Relaxed crystal structures

Mg2SiO4 (Cmc21), relaxed in HSE06:
{"group": "Cmc2_1", "cell": {"a": 2.759, "b": 9.377, "c": 9.355}, "sites": [["Mg", "4a", 0, 0.1086, 0], ["Mg", "4a", 0, 0.3609, 0.1682], ["Si", "4a", 0, 0.3732, 0.8133], ["O", "4a", 0, 0.0063, 0.2521], ["O", "4a", 0, 0.2469, 0.3599], ["O", "4a", 0, 0.2949, 0.6412], ["O", "4a", 0, 0.455, 0.9766]]}

GeSiO4 (P-421m), relaxed in HSE06:
{"group": "P-42_1m", "cell": {"a": 4.291, "c": 5.533}, "sites": [["Si", "2c", 0, 0.5, 0.1208], ["Ge", "2c", 0, 0.5, 0.629], ["O", "4e", 0.3023, 0.8023, 0.1138], ["O", "4e", 0.3106, 0.8106, 0.6363]]}

Mg2SiO4 (I-42d), relaxed in HSE06:
{"group": "I-42d", "cell": {"a": 6.956, "c": 6.508}, "sites": [["Mg", "8d", 0.1722, 0.25, 0.125], ["Si", "4b", 0, 0, 0.5], ["O", "16e", 0.3038, 0.5037, 0.1383]]}

Li2MgSiO4 (I-4), relaxed in HSE06:
{"group": "I-4", "cell": {"a": 4.409, "c": 8.463}, "sites": [["Si", "2a", 0, 0, 0], ["Mg", "2c", 0, 0.5, 0.25], ["Li", "2b", 0, 0, 0.5], ["Li", "2d", 0, 0.5, 0.75], ["O", "8g", 0.2118, 0.2159, 0.1125]]}
